Relaxed structures: Cu9Al4 with Ag on 14 of 36 Cu sites

The cell and atoms relaxed within their starting symmetry. The learned potential PET-MAD chose the sites of any additives.

The crystal (Ag14Al16Cu22), relaxed in r2SCAN:
52
Lattice="8.9612 0.0333 0.0282 0.0334 9.0489 -0.0998 0.028 -0.0996 8.9776" pbc="T T T"
Cu 5.873 9.019 -0.051
Cu 0.131 3.064 0.074
Ag 6.139 6.271 0.347
Cu 2.682 2.571 0.449
Al 0.994 0.836 0.828
Al 8.06 8.039 0.972
Ag 4.513 4.272 1.146
Cu 7.474 1.53 1.524
Cu 1.626 7.529 1.522
Al 4.829 1.627 1.628
Al 1.574 4.633 1.567
Al 4.302 7.76 1.845
Al 7.477 4.14 1.922
Cu 2.669 0.592 2.511
Cu 0.541 2.564 2.566
Cu 2.997 2.996 2.946
Cu 5.981 5.995 2.946
Ag 6.511 8.708 3.03
Cu 0.162 0.127 3.07
Ag 8.737 6.456 3.074
Ag 3.295 5.67 3.217
Cu 5.457 3.47 3.439
Al 7.478 1.992 4.079
Al 2.04 7.838 4.071
Ag 4.38 1.191 4.37
Ag 1.127 4.309 4.416
Cu 7.469 4.545 4.503
Cu 4.568 7.623 4.528
Al 1.698 1.634 4.749
Al 6.997 7.009 5.044
Cu 5.149 5.295 5.209
Cu 3.437 3.46 5.4
Ag 8.982 8.891 5.607
Cu 5.904 2.981 5.868
Ag 2.732 6.115 6.018
Cu 0.118 6.038 6.088
Cu 3.1 8.793 6.23
Ag 6.152 0.358 6.25
Ag 8.583 2.923 6.394
Al 6.951 5.015 6.995
Al 4.962 7.188 7.106
Cu 1.586 1.393 7.414
Al 4.112 1.862 7.351
Al 1.921 3.982 7.433
Cu 4.496 4.425 7.465
Cu 7.544 7.501 7.48
Al 1.216 7.82 7.76
Al 8.048 0.87 8.037
Ag 6.412 2.841 8.542
Ag 8.983 5.643 8.838
Ag 3.111 6.205 8.811
Cu 3.306 -0.063 8.924
